Relaxed structures: PbO2

Films of PbO2 with (001) faces were cut to different thicknesses. Each has the bulk's composition, and bare surfaces. The in-plane lattice was held at the bulk's, and all atoms relaxed.

The (001) surface of PbO2 (Pa-3), 5.4 Å film, relaxed in r2SCAN:
12
Lattice="5.3667 0 0 0 5.3667 0 0 0 17.451" pbc="T T F"
O 4.553 1.002 6.506
O 3.497 3.685 6.506
Pb 2.926 0.034 7.484
Pb 5.124 2.718 7.484
O 1.705 1.647 8.141
O 0.978 4.331 8.141
O 4.388 1.647 9.31
O 3.662 4.331 9.31
Pb 0.243 0.034 9.967
Pb 2.441 2.718 9.967
O 1.87 1.002 10.945
O 0.814 3.685 10.945

The (001) surface of PbO2 (Pa-3), 5.4 Å film, relaxed in PBEsol:
12
Lattice="5.3758 0 0 0 5.3758 0 0 0 17.451" pbc="T T F"
O 4.553 1.019 6.486
O 3.511 3.707 6.486
Pb 2.961 0.053 7.504
Pb 5.102 2.741 7.504
O 1.648 1.617 8.17
O 1.04 4.304 8.17
O 4.336 1.617 9.281
O 3.728 4.304 9.281
Pb 0.274 0.053 9.947
Pb 2.414 2.741 9.947
O 1.865 1.019 10.965
O 0.823 3.707 10.965

The (001) surface of PbO2 (Pa-3), 5.4 Å film, relaxed in r2SCAN+rVV10:
12
Lattice="5.3489 0 0 0 5.3489 0 0 0 17.451" pbc="T T F"
O 4.55 0.987 6.513
O 3.474 3.661 6.513
Pb 2.915 0.037 7.485
Pb 5.108 2.712 7.485
O 1.696 1.65 8.144
O 0.978 4.325 8.144
O 4.371 1.65 9.307
O 3.653 4.325 9.307
Pb 0.241 0.037 9.966
Pb 2.434 2.712 9.966
O 1.875 0.987 10.938
O 0.799 3.661 10.938

The (001) surface of PbO2 (Pa-3), 8.1 Å film, relaxed in r2SCAN:
18
Lattice="5.3667 0 0 0 5.3667 0 0 0 20.1391" pbc="T T F"
O 4.563 1.257 6.447
O 3.487 3.94 6.447
Pb 2.898 0.252 7.436
Pb 5.153 2.936 7.436
O 1.799 1.891 8.164
O 0.885 4.574 8.164
O 4.441 1.798 9.23
O 3.61 4.481 9.23
Pb 0 0 10.07
Pb 2.683 2.683 10.07
O 1.757 0.886 10.909
O 0.926 3.569 10.909
O 4.482 0.793 11.975
O 3.568 3.476 11.975
Pb 0.214 2.431 12.703
Pb 2.469 5.114 12.703
O 1.88 1.427 13.692
O 0.803 4.11 13.692

The (001) surface of PbO2 (Pa-3), 8.1 Å film, relaxed in PBEsol:
18
Lattice="5.3758 0 0 0 5.3758 0 0 0 20.1391" pbc="T T F"
O 4.555 1.31 6.419
O 3.509 3.998 6.419
Pb 2.924 0.299 7.446
Pb 5.139 2.987 7.446
O 1.776 1.928 8.174
O 0.911 4.616 8.174
O 4.416 1.766 9.194
O 3.648 4.454 9.194
Pb 0 0 10.07
Pb 2.688 2.688 10.07
O 1.728 0.922 10.945
O 0.96 3.61 10.945
O 4.464 0.76 11.965
O 3.599 3.448 11.965
Pb 0.237 2.389 12.693
Pb 2.451 5.077 12.693
O 1.867 1.378 13.72
O 0.821 4.066 13.72

The (001) surface of PbO2 (Pa-3), 8.1 Å film, relaxed in r2SCAN+rVV10:
18
Lattice="5.3489 0 0 0 5.3489 0 0 0 20.1391" pbc="T T F"
O 4.558 1.223 6.462
O 3.465 3.897 6.462
Pb 2.882 0.238 7.441
Pb 5.142 2.912 7.441
O 1.79 1.881 8.17
O 0.884 4.555 8.17
O 4.433 1.798 9.237
O 3.59 4.473 9.237
Pb 0 0 10.07
Pb 2.674 2.674 10.07
O 1.758 0.876 10.902
O 0.916 3.551 10.902
O 4.464 0.794 11.969
O 3.559 3.468 11.969
Pb 0.207 2.437 12.698
Pb 2.467 5.111 12.698
O 1.883 1.452 13.677
O 0.791 4.126 13.677

The (001) surface of PbO2 (Pa-3), 10.8 Å film, relaxed in r2SCAN:
24
Lattice="5.3667 0 0 0 5.3667 0 0 0 22.8272" pbc="T T F"
O 4.54 1.244 6.42
O 3.51 3.928 6.42
Pb 2.946 0.212 7.479
Pb 5.104 2.895 7.479
O 1.731 1.787 8.206
O 0.952 4.47 8.206
O 4.327 1.549 9.16
O 3.723 4.232 9.16
Pb 2.622 2.595 10.059
Pb 0.061 5.278 10.059
O 1.922 0.663 10.867
O 0.762 3.346 10.867
O 4.605 0.663 11.961
O 3.445 3.346 11.961
Pb 5.306 2.595 12.768
Pb 2.745 5.278 12.768
O 1.644 1.549 13.667
O 1.039 4.232 13.667
O 4.415 1.787 14.622
O 3.635 4.47 14.622
Pb 0.263 0.212 15.349
Pb 2.421 2.895 15.349
O 1.857 1.244 16.407
O 0.826 3.928 16.407

The (001) surface of PbO2 (Pa-3), 10.8 Å film, relaxed in PBEsol:
24
Lattice="5.3758 0 0 0 5.3758 0 0 0 22.8272" pbc="T T F"
O 4.511 1.276 6.398
O 3.552 3.964 6.398
Pb 2.966 0.228 7.498
Pb 5.098 2.916 7.498
O 1.689 1.796 8.222
O 0.999 4.483 8.222
O 4.29 1.512 9.137
O 3.773 4.2 9.137
Pb 2.607 2.609 10.055
Pb 0.081 5.297 10.055
O 1.959 0.644 10.858
O 0.728 3.332 10.858
O 4.647 0.644 11.969
O 3.416 3.332 11.969
Pb 5.295 2.609 12.773
Pb 2.769 5.297 12.773
O 1.602 1.512 13.69
O 1.086 4.2 13.69
O 4.377 1.796 14.605
O 3.686 4.483 14.605
Pb 0.278 0.228 15.329
Pb 2.41 2.916 15.329
O 1.824 1.276 16.429
O 0.864 3.964 16.429

The (001) surface of PbO2 (Pa-3), 10.8 Å film, relaxed in r2SCAN+rVV10:
24
Lattice="5.3489 0 0 0 5.3489 0 0 0 22.8272" pbc="T T F"
O 4.539 1.208 6.444
O 3.485 3.882 6.444
Pb 2.93 0.2 7.491
Pb 5.093 2.875 7.491
O 1.718 1.78 8.218
O 0.957 4.454 8.218
O 4.314 1.564 9.173
O 3.709 4.239 9.173
Pb 2.608 2.604 10.061
Pb 0.066 5.278 10.061
O 1.927 0.667 10.864
O 0.748 3.342 10.864
O 4.601 0.667 11.964
O 3.422 3.342 11.964
Pb 5.283 2.604 12.766
Pb 2.74 5.278 12.766
O 1.64 1.564 13.654
O 1.035 4.239 13.654
O 4.392 1.78 14.609
O 3.631 4.454 14.609
Pb 0.256 0.2 15.336
Pb 2.418 2.875 15.336
O 1.864 1.208 16.383
O 0.81 3.882 16.383
